Relaxed structures: PbSnO3/Ba0.5Sr0.5HfO3 on PbSnO3(001)

Each layer is strained to the substrate's lattice, and an alloy is one ordered cell. In a superlattice, the layers' middles were held while the interfaces relaxed.

Bulk Ba0.5Sr0.5HfO3, strained in its (001) plane, started from a⁻a⁻c⁺ tilts (Ba0.5Sr0.5HfO3), relaxed in r2SCAN:
{"group": "Cmcm", "cell": {"a": 8.144, "b": 8.144, "c": 8.355}, "sites": [["Ba", "4c", 0, 0.0072, 0.25], ["Hf", "8d", 0.25, 0.25, 0], ["O", "8e", 0.223, 0, 0], ["O", "8f", 0, 0.2824, 0.0302], ["O", "8g", 0.22, 0.2567, 0.75], ["Sr", "4c", 0, 0.4921, 0.75]]}
